Relaxed structures from a DFT study of these cases:
- a 2-atom Al cluster on Ru(0001), with a full layer of H in fcc hollows
- a single Al adatom on Ru(0001), with a full layer of H in fcc hollows
- a 3-atom Al cluster on Ru(0001), with a full layer of H in fcc hollows
- a 4-atom Al cluster on Ru(0001), with a full layer of H in fcc hollows
- a 5-atom Al cluster on Ru(0001), with a full layer of H in fcc hollows
- a 6-atom Al cluster on Ru(0001), with a full layer of H in fcc hollows

They can include metastable forms and reference structures, such as a clean host or a free molecule. Learned potentials proposed many of the starting structures, and made any amorphous part.

A slab (Al4H16Ru64), relaxed in r2SCAN+rVV10 with the first 32 atoms held:
84
Lattice="10.788 0 0 -5.394 9.3427 0 0 0 25.9" pbc="T T F"
Ru -0.002 1.559 2
Ru 2.695 1.559 2
Ru 5.392 1.559 2
Ru 8.089 1.559 2
Ru -1.35 3.894 2
Ru 1.347 3.894 2
Ru 4.044 3.894 2
Ru 6.741 3.894 2
Ru -2.699 6.23 2
Ru -0.002 6.23 2
Ru 2.695 6.23 2
Ru 5.392 6.23 2
Ru -4.047 8.566 2
Ru -1.35 8.566 2
Ru 1.347 8.566 2
Ru 4.044 8.566 2
Ru 1.347 0.78 4.126
Ru 4.044 0.78 4.126
Ru 6.741 0.78 4.126
Ru 9.438 0.78 4.126
Ru -0.002 3.116 4.126
Ru 2.695 3.116 4.126
Ru 5.392 3.116 4.126
Ru 8.089 3.116 4.126
Ru -1.35 5.452 4.126
Ru 1.347 5.452 4.126
Ru 4.044 5.452 4.126
Ru 6.741 5.452 4.126
Ru -2.699 7.787 4.126
Ru -0.002 7.787 4.126
Ru 2.695 7.787 4.126
Ru 5.392 7.787 4.126
Ru -0.008 1.557 6.229
Ru 2.702 1.557 6.23
Ru 5.376 1.555 6.221
Ru 8.105 1.556 6.222
Ru -1.346 3.905 6.191
Ru 1.346 3.891 6.232
Ru 4.039 3.905 6.19
Ru 6.741 3.905 6.223
Ru -2.699 6.224 6.233
Ru 0.002 6.234 6.239
Ru 2.691 6.233 6.239
Ru 5.392 6.224 6.233
Ru -4.048 8.566 6.244
Ru -1.341 8.568 6.236
Ru 1.347 8.562 6.207
Ru 4.034 8.568 6.235
Ru 1.347 0.766 8.32
Ru 6.741 0.764 8.283
Ru -0.019 3.14 8.336
Ru 2.713 3.14 8.336
Ru 5.338 3.157 8.295
Ru 8.143 3.157 8.295
Ru -1.347 5.426 8.346
Ru 1.346 5.407 8.329
Ru 4.04 5.426 8.347
Ru -2.728 7.797 8.317
Ru 5.421 7.796 8.317
Ru -0.007 7.809 8.437
Ru 2.7 7.808 8.438
Ru 4.029 0.787 8.503
Ru 9.453 0.787 8.502
Ru 6.741 5.456 8.555
H 6.74 2.356 9.11
H 1.347 2.439 9.324
H -0.04 4.652 9.415
H 2.733 4.651 9.415
H -1.261 6.934 9.37
H 1.344 6.927 9.395
H 3.955 6.934 9.372
H -4.049 7.042 9.411
H -5.364 9.335 9.389
H -2.732 9.334 9.39
H -0.765 2.004 9.603
H 3.459 2.011 9.601
H -2.68 5.275 9.627
H 5.371 5.271 9.625
H -0.639 8.889 9.665
H 3.333 8.893 9.663
Al 5.309 1.654 10.445
Al 8.172 1.652 10.445
Al 6.743 3.892 10.445
Al 1.346 8.676 10.425

A slab (Al4H16Ru64), relaxed in r2SCAN+rVV10 with the first 32 atoms held:
84
Lattice="10.788 0 0 -5.394 9.3427 0 0 0 25.9" pbc="T T F"
Ru -0.002 1.559 2
Ru 2.695 1.559 2
Ru 5.392 1.559 2
Ru 8.089 1.559 2
Ru -1.35 3.894 2
Ru 1.347 3.894 2
Ru 4.044 3.894 2
Ru 6.741 3.894 2
Ru -2.699 6.23 2
Ru -0.002 6.23 2
Ru 2.695 6.23 2
Ru 5.392 6.23 2
Ru -4.047 8.566 2
Ru -1.35 8.566 2
Ru 1.347 8.566 2
Ru 4.044 8.566 2
Ru 1.347 0.78 4.126
Ru 4.044 0.78 4.126
Ru 6.741 0.78 4.126
Ru 9.438 0.78 4.126
Ru -0.002 3.116 4.126
Ru 2.695 3.116 4.126
Ru 5.392 3.116 4.126
Ru 8.089 3.116 4.126
Ru -1.35 5.452 4.126
Ru 1.347 5.452 4.126
Ru 4.044 5.452 4.126
Ru 6.741 5.452 4.126
Ru -2.699 7.787 4.126
Ru -0.002 7.787 4.126
Ru 2.695 7.787 4.126
Ru 5.392 7.787 4.126
Ru 5.382 1.546 6.222
Ru -0.007 1.562 6.232
Ru 2.702 1.565 6.236
Ru 8.098 1.553 6.223
Ru -1.34 3.893 6.191
Ru 1.351 3.897 6.239
Ru 4.041 3.897 6.207
Ru 6.747 3.91 6.221
Ru -2.704 6.226 6.23
Ru -0.005 6.232 6.231
Ru 2.696 6.225 6.238
Ru 5.39 6.22 6.236
Ru -4.048 8.566 6.244
Ru -1.349 8.572 6.23
Ru 1.354 8.557 6.191
Ru 4.038 8.569 6.233
Ru 6.749 0.713 8.297
Ru 1.34 0.75 8.318
Ru -0.022 3.131 8.346
Ru 5.378 3.124 8.282
Ru 8.151 3.143 8.296
Ru -1.338 5.425 8.336
Ru 1.308 5.474 8.329
Ru -2.711 7.795 8.32
Ru 0.027 7.79 8.336
Ru 2.671 7.798 8.346
Ru 5.414 7.808 8.316
Ru 2.712 3.1 8.437
Ru 4.065 5.445 8.438
Ru 4.043 0.765 8.502
Ru 6.754 5.462 8.502
Ru 9.441 0.78 8.555
H 6.756 2.329 9.111
H -1.265 6.96 9.323
H 1.327 2.451 9.37
H -0.037 4.651 9.414
H 2.624 4.714 9.395
H -4.039 7.045 9.389
H 3.935 6.97 9.37
H 1.347 7.054 9.415
H -5.369 9.323 9.411
H -2.726 9.319 9.39
H -0.815 2.047 9.629
H -2.69 5.34 9.601
H -0.57 9.002 9.599
H 3.19 9.031 9.621
H 3.33 2.019 9.666
H 5.311 5.452 9.667
Al 5.433 1.441 10.447
Al 8.09 1.568 10.446
Al 4.139 3.837 10.426
Al 6.864 3.922 10.445

A slab (Al4H16Ru64, net moment 1.4 μB), relaxed in r2SCAN+rVV10 with the first 32 atoms held:
84
Lattice="10.788 0 0 -5.394 9.3427 0 0 0 25.9" pbc="T T F"
Ru -0.002 1.559 2
Ru 2.695 1.559 2
Ru 5.392 1.559 2
Ru 8.089 1.559 2
Ru -1.35 3.894 2
Ru 1.347 3.894 2
Ru 4.044 3.894 2
Ru 6.741 3.894 2
Ru -2.699 6.23 2
Ru -0.002 6.23 2
Ru 2.695 6.23 2
Ru 5.392 6.23 2
Ru -4.047 8.566 2
Ru -1.35 8.566 2
Ru 1.347 8.566 2
Ru 4.044 8.566 2
Ru 1.347 0.78 4.126
Ru 4.044 0.78 4.126
Ru 6.741 0.78 4.126
Ru 9.438 0.78 4.126
Ru -0.002 3.116 4.126
Ru 2.695 3.116 4.126
Ru 5.392 3.116 4.126
Ru 8.089 3.116 4.126
Ru -1.35 5.452 4.126
Ru 1.347 5.452 4.126
Ru 4.044 5.452 4.126
Ru 6.741 5.452 4.126
Ru -2.699 7.787 4.126
Ru -0.002 7.787 4.126
Ru 2.695 7.787 4.126
Ru 5.392 7.787 4.126
Ru 8.089 1.549 6.222
Ru -0.007 1.562 6.231
Ru 2.695 1.565 6.236
Ru 5.398 1.562 6.231
Ru -1.342 3.9 6.222
Ru 1.34 3.894 6.22
Ru 4.05 3.894 6.22
Ru 6.732 3.9 6.222
Ru -2.699 6.224 6.231
Ru -0.006 6.225 6.221
Ru 2.695 6.23 6.22
Ru 5.396 6.225 6.221
Ru -4.052 8.563 6.236
Ru -1.345 8.563 6.236
Ru 1.349 8.572 6.221
Ru 4.041 8.572 6.221
Ru 1.372 0.766 8.33
Ru 4.019 0.766 8.33
Ru 2.695 3.112 8.33
Ru 8.089 3.116 8.311
Ru 1.381 5.471 8.315
Ru 4.01 5.471 8.315
Ru 2.695 7.748 8.315
Ru -2.699 7.816 8.331
Ru -0.005 7.789 8.33
Ru 5.396 7.789 8.33
Ru 6.722 0.778 8.416
Ru 9.457 0.778 8.416
Ru 0.01 3.101 8.416
Ru 5.381 3.101 8.416
Ru -1.357 5.469 8.416
Ru 6.748 5.469 8.416
H 2.695 0.002 9.395
H 1.376 2.395 9.391
H 4.015 2.395 9.391
H 0.087 4.724 9.392
H 2.695 4.673 9.375
H 5.303 4.724 9.392
H -1.286 7.005 9.391
H 1.347 7.008 9.375
H 4.044 7.009 9.375
H 6.676 7.005 9.391
H 2.695 9.242 9.392
H 0.034 9.291 9.391
H 5.357 9.291 9.391
H -0.709 1.967 9.6
H 6.1 1.968 9.601
H -2.699 5.413 9.601
Al 8.09 1.505 10.463
Al -1.303 3.921 10.462
Al 6.694 3.921 10.462
Al 8.09 3.117 12.428

A slab (Al4H16Ru64, net moment 1.2 μB), relaxed in r2SCAN+rVV10 with the first 32 atoms held:
84
Lattice="10.788 0 0 -5.394 9.3427 0 0 0 25.9" pbc="T T F"
Ru -0.002 1.559 2
Ru 2.695 1.559 2
Ru 5.392 1.559 2
Ru 8.089 1.559 2
Ru -1.35 3.894 2
Ru 1.347 3.894 2
Ru 4.044 3.894 2
Ru 6.741 3.894 2
Ru -2.699 6.23 2
Ru -0.002 6.23 2
Ru 2.695 6.23 2
Ru 5.392 6.23 2
Ru -4.047 8.566 2
Ru -1.35 8.566 2
Ru 1.347 8.566 2
Ru 4.044 8.566 2
Ru 1.347 0.78 4.126
Ru 4.044 0.78 4.126
Ru 6.741 0.78 4.126
Ru 9.438 0.78 4.126
Ru -0.002 3.116 4.126
Ru 2.695 3.116 4.126
Ru 5.392 3.116 4.126
Ru 8.089 3.116 4.126
Ru -1.35 5.452 4.126
Ru 1.347 5.452 4.126
Ru 4.044 5.452 4.126
Ru 6.741 5.452 4.126
Ru -2.699 7.787 4.126
Ru -0.002 7.787 4.126
Ru 2.695 7.787 4.126
Ru 5.392 7.787 4.126
Ru 8.09 1.549 6.232
Ru -0.007 1.551 6.224
Ru 2.694 1.568 6.237
Ru 5.395 1.552 6.219
Ru -1.349 3.89 6.235
Ru 1.35 3.897 6.214
Ru 4.038 3.902 6.224
Ru 6.735 3.892 6.237
Ru -2.697 6.237 6.229
Ru -0.002 6.237 6.223
Ru 2.7 6.22 6.22
Ru 5.388 6.234 6.231
Ru -4.055 8.568 6.221
Ru -1.346 8.567 6.214
Ru 1.339 8.571 6.223
Ru 4.05 8.568 6.227
Ru 1.375 0.799 8.321
Ru 4.012 0.792 8.318
Ru 0 3.119 8.33
Ru 2.684 3.108 8.343
Ru 5.407 3.105 8.319
Ru 8.089 3.138 8.331
Ru -1.384 5.437 8.325
Ru 6.776 5.437 8.327
Ru -2.7 7.779 8.327
Ru 2.688 7.775 8.315
Ru 6.747 0.789 8.429
Ru 9.43 0.788 8.425
Ru 1.312 5.447 8.361
Ru -0.023 7.775 8.408
Ru 5.4 7.765 8.415
Ru 4.033 5.425 8.453
H 5.434 4.648 9.35
H 2.699 0.002 9.374
H 0.068 0.058 9.407
H 5.308 0.07 9.402
H -1.286 2.337 9.387
H 4.022 2.298 9.36
H 6.679 2.322 9.396
H 1.353 2.351 9.388
H 0.059 4.616 9.386
H -2.693 4.669 9.397
H -4.017 7.064 9.388
H -1.381 7.068 9.393
H 8.086 0.732 9.61
H 3.339 4.396 9.64
H 0.701 6.618 9.566
H 4.701 6.655 9.599
Al 2.598 6.045 10.434
Al 4.08 8.515 10.45
Al 1.285 8.575 10.46
Al 2.665 7.683 12.386

A slab (Al4H16Ru64), relaxed in r2SCAN+rVV10 with the first 32 atoms held:
84
Lattice="10.788 0 0 -5.394 9.3427 0 0 0 25.9" pbc="T T F"
Ru -0.002 1.559 2
Ru 2.695 1.559 2
Ru 5.392 1.559 2
Ru 8.089 1.559 2
Ru -1.35 3.894 2
Ru 1.347 3.894 2
Ru 4.044 3.894 2
Ru 6.741 3.894 2
Ru -2.699 6.23 2
Ru -0.002 6.23 2
Ru 2.695 6.23 2
Ru 5.392 6.23 2
Ru -4.047 8.566 2
Ru -1.35 8.566 2
Ru 1.347 8.566 2
Ru 4.044 8.566 2
Ru 1.347 0.78 4.126
Ru 4.044 0.78 4.126
Ru 6.741 0.78 4.126
Ru 9.438 0.78 4.126
Ru -0.002 3.116 4.126
Ru 2.695 3.116 4.126
Ru 5.392 3.116 4.126
Ru 8.089 3.116 4.126
Ru -1.35 5.452 4.126
Ru 1.347 5.452 4.126
Ru 4.044 5.452 4.126
Ru 6.741 5.452 4.126
Ru -2.699 7.787 4.126
Ru -0.002 7.787 4.126
Ru 2.695 7.787 4.126
Ru 5.392 7.787 4.126
Ru -0.002 1.56 6.204
Ru 2.685 1.567 6.196
Ru 5.4 1.558 6.233
Ru 8.082 1.56 6.234
Ru -1.343 3.882 6.227
Ru 1.346 3.903 6.248
Ru 4.039 3.884 6.233
Ru 6.734 3.892 6.237
Ru -2.695 6.233 6.205
Ru 0 6.218 6.208
Ru 2.687 6.229 6.237
Ru 5.401 6.223 6.227
Ru -4.039 8.561 6.221
Ru -1.351 8.562 6.227
Ru 1.347 8.564 6.233
Ru 4.027 8.577 6.239
Ru 1.359 0.79 8.31
Ru 4.024 0.777 8.298
Ru 9.467 0.795 8.328
Ru 2.709 3.066 8.336
Ru 8.038 3.119 8.335
Ru -1.351 5.465 8.298
Ru 4.07 5.494 8.312
Ru 6.712 5.476 8.321
Ru -0.025 7.767 8.329
Ru 2.721 7.779 8.343
Ru 5.365 7.79 8.323
Ru -0.022 3.093 8.443
Ru 5.369 3.137 8.42
Ru -2.71 7.789 8.448
Ru 6.772 0.811 8.468
Ru 1.339 5.498 8.507
H 2.718 4.678 9.294
H 1.193 8.474 9.342
H -5.386 9.328 9.349
H 8.249 0.045 9.356
H 1.402 2.274 9.392
H 5.5 4.662 9.404
H -2.524 6.131 9.389
H 4.049 7.005 9.406
H 6.647 7.099 9.385
H 0.734 4.171 9.547
H -2.863 9.26 9.46
H -0.838 2.118 9.624
H 4.083 3.063 9.603
H 6.91 1.062 10.135
H 7.819 3.221 10.076
H 1.495 5.905 10.146
Al -1.411 3.983 10.333
Al 5.242 1.645 10.375
Al -0.257 6.289 10.438
Al -1.23 8.671 10.428

A slab (Al4H16Ru64), relaxed in RPBE with the first 32 atoms held:
84
Lattice="10.788 0 0 -5.394 9.3427 0 0 0 25.9" pbc="T T F"
Ru -0.002 1.559 2
Ru 2.695 1.559 2
Ru 5.392 1.559 2
Ru 8.089 1.559 2
Ru -1.35 3.894 2
Ru 1.347 3.894 2
Ru 4.044 3.894 2
Ru 6.741 3.894 2
Ru -2.699 6.23 2
Ru -0.002 6.23 2
Ru 2.695 6.23 2
Ru 5.392 6.23 2
Ru -4.047 8.566 2
Ru -1.35 8.566 2
Ru 1.347 8.566 2
Ru 4.044 8.566 2
Ru 1.347 0.78 4.126
Ru 4.044 0.78 4.126
Ru 6.741 0.78 4.126
Ru 9.438 0.78 4.126
Ru -0.002 3.116 4.126
Ru 2.695 3.116 4.126
Ru 5.392 3.116 4.126
Ru 8.089 3.116 4.126
Ru -1.35 5.452 4.126
Ru 1.347 5.452 4.126
Ru 4.044 5.452 4.126
Ru 6.741 5.452 4.126
Ru -2.699 7.787 4.126
Ru -0.002 7.787 4.126
Ru 2.695 7.787 4.126
Ru 5.392 7.787 4.126
Ru -1.351 3.902 6.242
Ru 4.044 3.902 6.242
Ru -0.007 1.556 6.272
Ru 2.701 1.556 6.272
Ru 5.379 1.557 6.27
Ru 8.102 1.557 6.27
Ru 1.347 3.893 6.28
Ru 6.741 3.904 6.268
Ru -2.7 6.224 6.276
Ru 0.003 6.234 6.285
Ru 2.691 6.234 6.285
Ru 5.394 6.224 6.276
Ru -4.047 8.563 6.3
Ru -1.341 8.568 6.284
Ru 1.347 8.565 6.26
Ru 4.034 8.568 6.284
Ru 1.347 0.771 8.405
Ru 6.741 0.766 8.382
Ru -0.017 3.134 8.425
Ru 2.711 3.134 8.425
Ru 5.349 3.153 8.391
Ru 8.133 3.153 8.391
Ru -1.353 5.431 8.434
Ru 1.347 5.42 8.417
Ru 4.046 5.431 8.434
Ru -2.725 7.792 8.404
Ru 5.418 7.792 8.404
Ru -0.006 7.806 8.546
Ru 2.7 7.806 8.545
Ru 4.028 0.79 8.62
Ru 9.454 0.79 8.621
Ru 6.741 5.452 8.705
H 6.741 2.348 9.274
H 1.347 2.452 9.442
H -0.04 4.649 9.507
H 2.734 4.649 9.507
H -1.252 6.927 9.497
H 1.346 6.921 9.529
H 3.946 6.927 9.497
H -4.048 7.047 9.54
H -5.358 9.331 9.504
H -2.737 9.331 9.503
H -0.738 2.003 9.731
H 3.431 2.003 9.731
H -2.664 5.287 9.766
H 5.358 5.286 9.766
H -0.655 8.885 9.79
H 3.35 8.885 9.789
Al 5.262 1.669 10.633
Al 8.219 1.668 10.633
Al 6.741 3.899 10.636
Al 1.347 8.694 10.59

A slab (Al4H16Ru64), relaxed in PBEsol with the first 32 atoms held:
84
Lattice="10.788 0 0 -5.394 9.3427 0 0 0 25.9" pbc="T T F"
Ru -0.002 1.559 2
Ru 2.695 1.559 2
Ru 5.392 1.559 2
Ru 8.089 1.559 2
Ru -1.35 3.894 2
Ru 1.347 3.894 2
Ru 4.044 3.894 2
Ru 6.741 3.894 2
Ru -2.699 6.23 2
Ru -0.002 6.23 2
Ru 2.695 6.23 2
Ru 5.392 6.23 2
Ru -4.047 8.566 2
Ru -1.35 8.566 2
Ru 1.347 8.566 2
Ru 4.044 8.566 2
Ru 1.347 0.78 4.126
Ru 4.044 0.78 4.126
Ru 6.741 0.78 4.126
Ru 9.438 0.78 4.126
Ru -0.002 3.116 4.126
Ru 2.695 3.116 4.126
Ru 5.392 3.116 4.126
Ru 8.089 3.116 4.126
Ru -1.35 5.452 4.126
Ru 1.347 5.452 4.126
Ru 4.044 5.452 4.126
Ru 6.741 5.452 4.126
Ru -2.699 7.787 4.126
Ru -0.002 7.787 4.126
Ru 2.695 7.787 4.126
Ru 5.392 7.787 4.126
Ru -0.006 1.557 6.221
Ru 2.7 1.557 6.221
Ru 5.379 1.556 6.216
Ru 8.103 1.556 6.216
Ru -1.347 3.903 6.187
Ru 1.347 3.891 6.219
Ru 4.04 3.903 6.187
Ru 6.741 3.903 6.218
Ru -2.698 6.224 6.226
Ru 0.002 6.233 6.228
Ru 2.692 6.233 6.228
Ru 5.391 6.224 6.226
Ru -4.047 8.564 6.234
Ru -1.342 8.568 6.229
Ru 1.347 8.563 6.201
Ru 4.035 8.568 6.229
Ru 1.347 0.763 8.309
Ru 6.741 0.763 8.273
Ru -0.018 3.137 8.324
Ru 2.712 3.137 8.324
Ru 5.339 3.154 8.288
Ru 8.143 3.153 8.288
Ru -1.347 5.426 8.333
Ru 1.347 5.408 8.316
Ru 4.041 5.426 8.333
Ru -2.728 7.794 8.309
Ru 5.421 7.794 8.309
Ru -0.005 7.804 8.414
Ru 2.698 7.804 8.415
Ru 4.031 0.786 8.47
Ru 9.451 0.786 8.469
Ru 6.741 5.452 8.514
H 6.741 2.351 9.106
H 1.347 2.432 9.314
H -0.031 4.655 9.395
H 2.725 4.655 9.395
H -1.271 6.939 9.359
H 1.347 6.913 9.379
H 3.965 6.939 9.359
H -4.048 7.04 9.397
H -5.358 9.332 9.375
H -2.736 9.332 9.375
H -0.715 2.002 9.576
H 3.408 2.002 9.576
H -2.662 5.297 9.597
H 5.356 5.296 9.597
H -0.688 8.883 9.634
H 3.382 8.883 9.634
Al 5.289 1.654 10.436
Al 8.193 1.653 10.436
Al 6.741 3.901 10.434
Al 1.346 8.68 10.41

A slab (Al4H16Ru64, net moment 0.6 μB), relaxed in RPBE with the first 32 atoms held:
84
Lattice="10.788 0 0 -5.394 9.3427 0 0 0 25.9" pbc="T T F"
Ru -0.002 1.559 2
Ru 2.695 1.559 2
Ru 5.392 1.559 2
Ru 8.089 1.559 2
Ru -1.35 3.894 2
Ru 1.347 3.894 2
Ru 4.044 3.894 2
Ru 6.741 3.894 2
Ru -2.699 6.23 2
Ru -0.002 6.23 2
Ru 2.695 6.23 2
Ru 5.392 6.23 2
Ru -4.047 8.566 2
Ru -1.35 8.566 2
Ru 1.347 8.566 2
Ru 4.044 8.566 2
Ru 1.347 0.78 4.126
Ru 4.044 0.78 4.126
Ru 6.741 0.78 4.126
Ru 9.438 0.78 4.126
Ru -0.002 3.116 4.126
Ru 2.695 3.116 4.126
Ru 5.392 3.116 4.126
Ru 8.089 3.116 4.126
Ru -1.35 5.452 4.126
Ru 1.347 5.452 4.126
Ru 4.044 5.452 4.126
Ru 6.741 5.452 4.126
Ru -2.699 7.787 4.126
Ru -0.002 7.787 4.126
Ru 2.695 7.787 4.126
Ru 5.392 7.787 4.126
Ru -0.009 1.563 6.28
Ru 2.695 1.564 6.283
Ru 5.4 1.563 6.28
Ru 8.089 1.552 6.272
Ru -1.344 3.898 6.272
Ru 1.339 3.893 6.266
Ru 4.052 3.893 6.266
Ru 6.735 3.898 6.272
Ru -2.699 6.221 6.28
Ru -0.007 6.224 6.266
Ru 2.695 6.23 6.269
Ru 5.398 6.224 6.266
Ru -4.052 8.563 6.283
Ru -1.346 8.563 6.283
Ru 1.349 8.573 6.266
Ru 4.041 8.573 6.266
Ru 1.371 0.766 8.421
Ru 4.02 0.767 8.421
Ru 2.695 3.111 8.417
Ru 8.089 3.116 8.404
Ru 1.374 5.468 8.404
Ru 4.016 5.468 8.404
Ru -2.699 7.815 8.421
Ru -0.006 7.79 8.417
Ru 2.695 7.755 8.404
Ru 5.397 7.79 8.417
Ru 6.726 0.779 8.527
Ru 9.453 0.779 8.527
Ru 0.007 3.104 8.527
Ru 5.383 3.104 8.527
Ru -1.356 5.465 8.527
Ru 6.747 5.465 8.527
H 2.695 0.002 9.501
H 1.382 2.395 9.505
H 4.008 2.395 9.505
H 0.098 4.731 9.526
H 2.695 4.676 9.476
H 5.293 4.73 9.526
H -1.283 7.011 9.505
H 1.35 7.007 9.476
H 4.041 7.007 9.476
H 6.673 7.011 9.505
H 2.695 9.23 9.526
H 0.031 9.285 9.505
H 5.36 9.285 9.505
H -0.689 1.956 9.732
H 6.079 1.956 9.732
H -2.699 5.437 9.732
Al 8.089 1.497 10.631
Al -1.296 3.925 10.631
Al 6.687 3.925 10.631
Al 8.089 3.117 12.664

A slab (Al4H16Ru64), relaxed in PBEsol with the first 32 atoms held:
84
Lattice="10.788 0 0 -5.394 9.3427 0 0 0 25.9" pbc="T T F"
Ru -0.002 1.559 2
Ru 2.695 1.559 2
Ru 5.392 1.559 2
Ru 8.089 1.559 2
Ru -1.35 3.894 2
Ru 1.347 3.894 2
Ru 4.044 3.894 2
Ru 6.741 3.894 2
Ru -2.699 6.23 2
Ru -0.002 6.23 2
Ru 2.695 6.23 2
Ru 5.392 6.23 2
Ru -4.047 8.566 2
Ru -1.35 8.566 2
Ru 1.347 8.566 2
Ru 4.044 8.566 2
Ru 1.347 0.78 4.126
Ru 4.044 0.78 4.126
Ru 6.741 0.78 4.126
Ru 9.438 0.78 4.126
Ru -0.002 3.116 4.126
Ru 2.695 3.116 4.126
Ru 5.392 3.116 4.126
Ru 8.089 3.116 4.126
Ru -1.35 5.452 4.126
Ru 1.347 5.452 4.126
Ru 4.044 5.452 4.126
Ru 6.741 5.452 4.126
Ru -2.699 7.787 4.126
Ru -0.002 7.787 4.126
Ru 2.695 7.787 4.126
Ru 5.392 7.787 4.126
Ru -0.007 1.562 6.223
Ru 2.695 1.564 6.226
Ru 5.398 1.562 6.223
Ru 8.089 1.551 6.223
Ru -1.344 3.898 6.223
Ru 1.34 3.893 6.213
Ru 4.051 3.893 6.213
Ru 6.734 3.898 6.223
Ru -2.699 6.224 6.224
Ru -0.006 6.225 6.213
Ru 2.695 6.23 6.207
Ru 5.397 6.225 6.213
Ru -4.052 8.563 6.226
Ru -1.346 8.563 6.227
Ru 1.349 8.572 6.213
Ru 4.041 8.572 6.213
Ru 1.371 0.766 8.321
Ru 4.019 0.766 8.321
Ru 2.695 3.11 8.314
Ru 8.089 3.116 8.321
Ru 1.383 5.472 8.3
Ru 4.008 5.472 8.3
Ru 2.695 7.746 8.3
Ru -2.699 7.816 8.321
Ru -0.007 7.79 8.314
Ru 5.398 7.79 8.314
Ru 6.722 0.777 8.397
Ru 9.457 0.777 8.397
Ru 0.011 3.101 8.397
Ru 5.38 3.101 8.397
Ru -1.357 5.47 8.397
Ru 6.748 5.47 8.397
H 2.696 0.002 9.383
H 1.38 2.389 9.377
H 4.011 2.389 9.377
H 0.107 4.736 9.366
H 2.695 4.673 9.357
H 5.284 4.736 9.366
H -1.29 7.012 9.377
H 1.347 7.009 9.357
H 4.044 7.009 9.357
H 6.68 7.012 9.377
H 2.695 9.219 9.366
H 0.026 9.29 9.377
H 5.365 9.29 9.377
H -0.657 1.937 9.588
H 6.047 1.937 9.588
H -2.699 5.473 9.588
Al 8.089 1.483 10.443
Al -1.285 3.932 10.443
Al 6.675 3.932 10.443
Al 8.09 3.115 12.388

A slab (Al5H16Ru64), relaxed in r2SCAN+rVV10 with the first 32 atoms held:
85
Lattice="10.788 0 0 -5.394 9.3427 0 0 0 25.9" pbc="T T F"
Ru -0.002 1.559 2
Ru 2.695 1.559 2
Ru 5.392 1.559 2
Ru 8.089 1.559 2
Ru -1.35 3.894 2
Ru 1.347 3.894 2
Ru 4.044 3.894 2
Ru 6.741 3.894 2
Ru -2.699 6.23 2
Ru -0.002 6.23 2
Ru 2.695 6.23 2
Ru 5.392 6.23 2
Ru -4.047 8.566 2
Ru -1.35 8.566 2
Ru 1.347 8.566 2
Ru 4.044 8.566 2
Ru 1.347 0.78 4.126
Ru 4.044 0.78 4.126
Ru 6.741 0.78 4.126
Ru 9.438 0.78 4.126
Ru -0.002 3.116 4.126
Ru 2.695 3.116 4.126
Ru 5.392 3.116 4.126
Ru 8.089 3.116 4.126
Ru -1.35 5.452 4.126
Ru 1.347 5.452 4.126
Ru 4.044 5.452 4.126
Ru 6.741 5.452 4.126
Ru -2.699 7.787 4.126
Ru -0.002 7.787 4.126
Ru 2.695 7.787 4.126
Ru 5.392 7.787 4.126
Ru 0.008 1.559 6.236
Ru 2.69 1.553 6.209
Ru 5.384 1.559 6.23
Ru 8.09 1.558 6.249
Ru -1.346 3.895 6.232
Ru 1.335 3.893 6.214
Ru 4.055 3.888 6.208
Ru 6.736 3.901 6.23
Ru -2.706 6.231 6.22
Ru -0.008 6.234 6.188
Ru 2.691 6.242 6.215
Ru 5.395 6.237 6.209
Ru -4.039 8.561 6.238
Ru -1.355 8.572 6.22
Ru 1.348 8.562 6.232
Ru 4.048 8.558 6.237
Ru 6.764 0.787 8.321
Ru 9.406 0.799 8.315
Ru 2.693 3.095 8.29
Ru 8.095 3.092 8.321
Ru -1.33 5.471 8.334
Ru 1.288 5.485 8.291
Ru 4.06 5.464 8.29
Ru -2.651 7.76 8.322
Ru -0.008 7.76 8.334
Ru 1.344 0.801 8.43
Ru 4.045 0.794 8.429
Ru 5.399 3.112 8.444
Ru 6.73 5.444 8.429
Ru 5.372 7.779 8.43
Ru -0.008 3.125 8.513
Ru 2.684 7.788 8.513
H 2.674 4.685 9.151
H 8.067 0.034 9.396
H 6.774 2.318 9.375
H 9.398 2.34 9.396
H -2.681 4.779 9.363
H -1.317 6.989 9.423
H -3.96 7.069 9.403
H -2.707 9.238 9.403
H -5.25 9.26 9.42
H -0.084 9.276 9.363
H 4.687 1.905 9.63
H 6.088 4.333 9.63
H -0.557 4.393 9.598
H 1.311 7.63 9.599
H 0.682 1.872 9.661
H 4.115 7.817 9.662
Al 2.661 1.627 10.436
Al 5.316 6.226 10.436
Al 4.118 3.852 10.465
Al 1.26 3.98 10.473
Al 2.578 6.262 10.473
